Relaxed structures: P63/mmc MoS2(0001) on Fd-3m Si(110)

12 cells of MoS2(0001) on 5 of Si(110), with [1-210] along [1-11]; the film is strained by +0.8% and −1.2% in the plane and +0.7% along its normal. The learned potential PET-MAD placed the film on the substrate, for up to three pairs of terminations. DFT then relaxed up to 6 Å on each side of the interface, with the rest of the substrate held and the rest of the film rigid, and the same atoms of each slab alone.

The interface (10 H, 48 Mo, 96 S and 120 Si atoms), relaxed in r2SCAN+rVV10:
274
Lattice="-7.6806 5.431 0 -3.8403 -10.862 0 0 0 60.48" pbc="T T F"
H -3.832 -8.639 7.216
H -9.589 -6.282 7.216
H -5.749 -6.282 7.216
H -7.672 -3.208 7.216
H -3.832 -3.208 7.216
H -9.589 -0.851 7.216
H -5.749 -0.851 7.216
H -1.909 -0.851 7.216
H -7.672 2.223 7.216
H -3.832 2.223 7.216
Si -3.832 -9.507 8.432
Si -9.593 -5.411 8.431
Si -5.753 -5.411 8.431
Si -1.913 -5.411 8.431
Si -7.672 -4.076 8.432
Si -3.832 -4.076 8.432
Si -5.753 0.02 8.431
Si -1.913 0.02 8.431
Si -7.672 1.355 8.432
Si -3.832 1.355 8.432
Si -7.675 -8.139 10.332
Si -3.834 -8.139 10.332
Si -9.594 -6.785 10.33
Si -5.754 -6.785 10.33
Si -7.675 -2.708 10.332
Si -3.834 -2.708 10.332
Si -9.594 -1.354 10.33
Si -5.754 -1.354 10.33
Si -1.913 -1.354 10.33
Si -7.675 2.723 10.332
Si -3.836 -9.503 12.244
Si -9.598 -5.427 12.246
Si -5.758 -5.427 12.246
Si -1.918 -5.427 12.246
Si -7.677 -4.072 12.244
Si -3.836 -4.072 12.244
Si -5.758 0.004 12.246
Si -1.918 0.004 12.246
Si -7.677 1.359 12.244
Si -3.836 1.359 12.244
Si -3.84 -8.147 14.159
Si -5.76 -6.789 14.159
Si -7.681 -2.716 14.159
Si -3.84 -2.716 14.159
Si -9.601 -1.358 14.159
Si -5.76 -1.358 14.159
Si -1.92 -1.358 14.159
Si -7.681 2.716 14.159
Si -3.84 2.716 14.159
Si -5.76 4.073 14.159
Si -3.84 -9.504 16.079
Si -9.601 -5.431 16.079
Si -5.76 -5.431 16.079
Si -1.92 -5.431 16.079
Si -7.681 -4.073 16.079
Si -3.84 -4.073 16.079
Si -5.76 0 16.079
Si -1.92 0 16.079
Si -7.681 1.358 16.079
Si -3.84 1.358 16.079
Si -3.84 -8.147 17.999
Si -5.76 -6.789 17.999
Si -7.681 -2.716 17.999
Si -3.84 -2.716 17.999
Si -9.601 -1.358 17.999
Si -5.76 -1.358 17.999
Si -1.92 -1.358 17.999
Si -7.681 2.716 17.999
Si -3.84 2.715 17.999
Si -5.76 4.073 17.999
Si -3.84 -9.504 19.919
Si -9.601 -5.431 19.919
Si -5.76 -5.431 19.919
Si -1.92 -5.431 19.919
Si -7.681 -4.073 19.919
Si -3.84 -4.073 19.919
Si -5.76 0 19.919
Si -1.92 0 19.919
Si -7.681 1.358 19.919
Si -3.84 1.358 19.919
Si -3.84 -8.147 21.839
Si -5.76 -6.789 21.839
Si -7.681 -2.716 21.839
Si -3.84 -2.716 21.839
Si -9.601 -1.358 21.839
Si -5.76 -1.358 21.839
Si -1.92 -1.358 21.839
Si -7.681 2.716 21.839
Si -3.84 2.715 21.839
Si -5.76 4.073 21.839
Si -3.84 -9.504 23.76
Si -9.601 -5.431 23.76
Si -5.76 -5.431 23.76
Si -1.92 -5.431 23.76
Si -7.681 -4.073 23.76
Si -3.84 -4.073 23.76
Si -5.76 0 23.76
Si -1.92 0 23.76
Si -7.681 1.358 23.76
Si -3.84 1.358 23.76
Si -3.862 -8.135 25.664
Si -5.774 -6.79 25.676
Si -7.708 -2.696 25.66
Si -3.848 -2.706 25.708
Si -5.773 -1.366 25.706
Si -1.916 -1.376 25.676
Si -9.63 -1.341 25.679
Si -7.674 2.704 25.678
Si -3.863 2.701 25.708
Si -5.774 4.08 25.695
Si -7.664 -4.067 27.545
Si -3.871 -9.499 27.595
Si -9.609 -5.378 27.597
Si -5.756 -5.419 27.574
Si -1.951 -5.428 27.603
Si -1.94 0.008 27.59
Si -7.708 1.35 27.588
Si -3.889 1.267 27.621
Si -3.849 -4.059 27.654
Si -5.832 -0.049 27.687
Si -7.669 -7.812 29.063
Si -3.942 -7.732 29.073
Si -1.833 -1.618 29.223
Si -5.885 3.934 29.313
Si -7.872 -2.902 29.54
Si -5.987 -1.575 29.524
Si -9.603 -1.325 29.518
Si -5.826 -6.533 29.64
Si -3.88 -2.592 29.564
Si -7.683 2.476 29.63
S -4.352 -9.211 32.048
S -9.482 -5.608 32.019
S -6.612 -4.259 32.012
S -3.727 -2.943 31.999
S -0.833 -1.492 32.05
S -6.262 -1.067 31.974
S -3.374 0.309 32.035
S -8.842 0.697 32.01
S -6.903 -7.441 32.102
S -4.007 -6.068 32.094
S -9.176 -2.421 32.1
S -5.923 2.092 32.057
Mo -5.085 -7.559 33.642
Mo -7.664 -5.75 33.591
Mo -4.794 -4.41 33.616
Mo -10.221 -3.947 33.629
Mo -1.884 -3.047 33.561
Mo -7.333 -2.593 33.6
Mo -4.442 -1.224 33.552
Mo -1.584 0.144 33.627
Mo -7.026 0.601 33.581
Mo -6.686 3.751 33.603
Mo -2.203 -6.188 33.681
Mo -4.134 1.927 33.66
S -3.707 -2.884 35.118
S -6.255 -1.073 35.114
S -4.348 -9.232 35.19
S -6.92 -7.402 35.192
S -4.041 -6.043 35.21
S -9.471 -5.616 35.169
S -6.605 -4.249 35.166
S -9.133 -2.452 35.195
S -0.84 -1.547 35.152
S -3.402 0.24 35.175
S -8.81 0.766 35.173
S -5.973 2.082 35.178
S -5.103 -7.553 38.282
S -2.222 -6.195 38.282
S -7.663 -5.743 38.282
S -4.782 -4.385 38.282
S -10.223 -3.933 38.282
S -1.902 -3.027 38.282
S -7.343 -2.575 38.282
S -4.463 -1.217 38.282
S -1.582 0.141 38.282
S -7.023 0.593 38.282
S -4.142 1.951 38.282
S -6.703 3.761 38.282
Mo -4.36 -9.216 39.84
Mo -6.92 -7.406 39.84
Mo -4.039 -6.048 39.84
Mo -9.48 -5.596 39.84
Mo -6.6 -4.238 39.84
Mo -3.719 -2.88 39.84
Mo -9.16 -2.428 39.84
Mo -0.839 -1.523 39.84
Mo -6.28 -1.07 39.84
Mo -3.4 0.288 39.84
Mo -8.84 0.74 39.84
Mo -5.96 2.098 39.84
S -5.103 -7.553 41.398
S -2.223 -6.195 41.398
S -7.663 -5.742 41.398
S -4.783 -4.385 41.398
S -10.223 -3.932 41.398
S -1.903 -3.027 41.398
S -7.343 -2.574 41.398
S -4.463 -1.217 41.398
S -1.583 0.141 41.398
S -7.023 0.594 41.398
S -4.143 1.951 41.398
S -6.703 3.762 41.398
S -4.361 -9.216 44.524
S -6.922 -7.406 44.524
S -4.041 -6.048 44.524
S -9.482 -5.595 44.524
S -6.602 -4.238 44.524
S -3.721 -2.88 44.524
S -9.162 -2.427 44.524
S -0.841 -1.522 44.524
S -6.282 -1.07 44.524
S -3.401 0.288 44.524
S -8.842 0.741 44.524
S -5.961 2.099 44.524
Mo -5.104 -7.553 46.081
Mo -2.224 -6.195 46.081
Mo -7.665 -5.743 46.081
Mo -4.784 -4.385 46.081
Mo -10.225 -3.932 46.081
Mo -1.904 -3.027 46.081
Mo -7.345 -2.575 46.081
Mo -4.464 -1.217 46.081
Mo -1.584 0.141 46.081
Mo -7.025 0.593 46.081
Mo -4.144 1.951 46.081
Mo -6.705 3.761 46.081
S -4.361 -9.217 47.639
S -6.921 -7.407 47.639
S -4.041 -6.049 47.639
S -9.481 -5.597 47.639
S -6.601 -4.239 47.639
S -3.72 -2.881 47.639
S -9.161 -2.428 47.639
S -0.84 -1.523 47.639
S -6.281 -1.071 47.639
S -3.4 0.287 47.639
S -8.841 0.74 47.639
S -5.961 2.097 47.639
S -5.114 -7.563 50.691
S -2.234 -6.205 50.691
S -7.674 -5.753 50.691
S -4.794 -4.395 50.691
S -10.234 -3.943 50.691
S -1.914 -3.037 50.691
S -7.354 -2.585 50.691
S -4.474 -1.227 50.691
S -1.594 0.131 50.691
S -7.034 0.583 50.691
S -4.154 1.941 50.691
S -6.714 3.752 50.691
Mo -4.372 -9.229 52.248
Mo -6.932 -7.418 52.248
Mo -4.052 -6.061 52.248
Mo -9.492 -5.608 52.248
Mo -6.612 -4.25 52.248
Mo -3.732 -2.893 52.248
Mo -9.172 -2.44 52.248
Mo -0.851 -1.535 52.248
Mo -6.292 -1.082 52.248
Mo -3.412 0.275 52.248
Mo -8.852 0.728 52.248
Mo -5.972 2.086 52.248
S -5.114 -7.564 53.805
S -2.234 -6.206 53.805
S -7.674 -5.754 53.805
S -4.794 -4.396 53.805
S -10.235 -3.943 53.805
S -1.914 -3.038 53.805
S -7.354 -2.586 53.805
S -4.474 -1.228 53.805
S -1.594 0.13 53.805
S -7.034 0.582 53.805
S -4.154 1.94 53.805
S -6.714 3.751 53.805

The strained slab of P63/mmc MoS2(0001) alone (48 Mo and 96 S atoms), relaxed in r2SCAN+rVV10:
144
Lattice="-7.6806 5.431 0 -3.8403 -10.862 0 0 0 35.84" pbc="T T F"
S -4.857 -9.113 7.079
S -7.417 -7.302 7.079
S -4.538 -5.944 7.077
S -9.979 -5.491 7.078
S -1.657 -4.587 7.077
S -7.098 -4.134 7.078
S -4.218 -2.777 7.077
S -9.659 -2.324 7.078
S -1.338 -1.42 7.078
S -6.779 -0.966 7.078
S -3.897 0.39 7.077
S -6.458 2.202 7.077
Mo -5.602 -7.449 8.635
Mo -2.722 -6.091 8.635
Mo -8.163 -5.639 8.635
Mo -5.283 -4.281 8.634
Mo -10.723 -3.828 8.636
Mo -2.402 -2.924 8.635
Mo -7.843 -2.471 8.634
Mo -4.963 -1.114 8.634
Mo -2.082 0.244 8.635
Mo -7.522 0.697 8.634
Mo -4.642 2.054 8.634
Mo -7.202 3.865 8.635
S -4.86 -9.111 10.191
S -7.42 -7.302 10.19
S -4.54 -5.942 10.191
S -9.981 -5.491 10.191
S -1.658 -4.585 10.191
S -7.099 -4.132 10.191
S -4.22 -2.775 10.191
S -9.66 -2.322 10.191
S -1.339 -1.418 10.191
S -6.779 -0.965 10.191
S -3.9 0.392 10.191
S -6.459 2.203 10.191
S -5.611 -7.459 13.24
S -2.73 -6.102 13.24
S -8.171 -5.649 13.24
S -5.291 -4.291 13.24
S -10.731 -3.839 13.24
S -2.41 -2.934 13.24
S -7.851 -2.481 13.24
S -4.971 -1.123 13.24
S -2.09 0.234 13.24
S -7.531 0.687 13.24
S -4.651 2.045 13.24
S -7.211 3.855 13.24
Mo -4.868 -9.123 14.798
Mo -7.428 -7.312 14.798
Mo -4.548 -5.955 14.798
Mo -9.988 -5.502 14.798
Mo -1.667 -4.597 14.798
Mo -7.108 -4.144 14.798
Mo -4.228 -2.787 14.798
Mo -9.668 -2.334 14.798
Mo -1.347 -1.429 14.798
Mo -6.788 -0.976 14.798
Mo -3.908 0.382 14.798
Mo -6.468 2.192 14.798
S -5.611 -7.459 16.356
S -2.731 -6.101 16.356
S -8.171 -5.649 16.356
S -5.291 -4.291 16.356
S -10.732 -3.838 16.356
S -2.411 -2.933 16.356
S -7.851 -2.481 16.356
S -4.971 -1.123 16.356
S -2.091 0.235 16.356
S -7.531 0.688 16.356
S -4.651 2.045 16.356
S -7.211 3.856 16.356
S -4.87 -9.122 19.482
S -7.43 -7.312 19.482
S -4.55 -5.954 19.482
S -9.99 -5.502 19.482
S -1.669 -4.596 19.482
S -7.11 -4.144 19.482
S -4.23 -2.786 19.482
S -9.67 -2.334 19.482
S -1.349 -1.428 19.482
S -6.79 -0.976 19.482
S -3.909 0.382 19.482
S -6.47 2.192 19.482
Mo -5.613 -7.459 21.039
Mo -2.732 -6.102 21.039
Mo -8.173 -5.649 21.039
Mo -5.293 -4.291 21.039
Mo -10.733 -3.839 21.039
Mo -2.412 -2.934 21.039
Mo -7.853 -2.481 21.039
Mo -4.973 -1.123 21.039
Mo -2.092 0.235 21.039
Mo -7.533 0.687 21.039
Mo -4.652 2.045 21.039
Mo -7.213 3.855 21.039
S -4.869 -9.123 22.596
S -7.429 -7.313 22.596
S -4.549 -5.955 22.596
S -9.989 -5.503 22.596
S -1.668 -4.598 22.596
S -7.109 -4.145 22.596
S -4.229 -2.787 22.596
S -9.669 -2.335 22.596
S -1.348 -1.43 22.596
S -6.789 -0.977 22.596
S -3.909 0.381 22.596
S -6.469 2.191 22.596
S -5.622 -7.469 25.649
S -2.742 -6.112 25.649
S -8.182 -5.659 25.649
S -5.302 -4.301 25.649
S -10.742 -3.849 25.649
S -2.422 -2.944 25.649
S -7.862 -2.491 25.649
S -4.982 -1.133 25.649
S -2.102 0.225 25.649
S -7.542 0.677 25.649
S -4.662 2.035 25.649
S -7.222 3.845 25.649
Mo -4.88 -9.135 27.206
Mo -7.44 -7.325 27.206
Mo -4.56 -5.967 27.206
Mo -10 -5.514 27.206
Mo -1.68 -4.609 27.206
Mo -7.12 -4.157 27.206
Mo -4.24 -2.799 27.206
Mo -9.68 -2.346 27.206
Mo -1.359 -1.441 27.206
Mo -6.8 -0.989 27.206
Mo -3.92 0.369 27.206
Mo -6.48 2.18 27.206
S -5.622 -7.47 28.763
S -2.742 -6.113 28.763
S -8.182 -5.66 28.763
S -5.302 -4.302 28.763
S -10.743 -3.85 28.763
S -2.422 -2.945 28.763
S -7.862 -2.492 28.763
S -4.982 -1.134 28.763
S -2.102 0.224 28.763
S -7.543 0.676 28.763
S -4.662 2.034 28.763
S -7.222 3.844 28.763
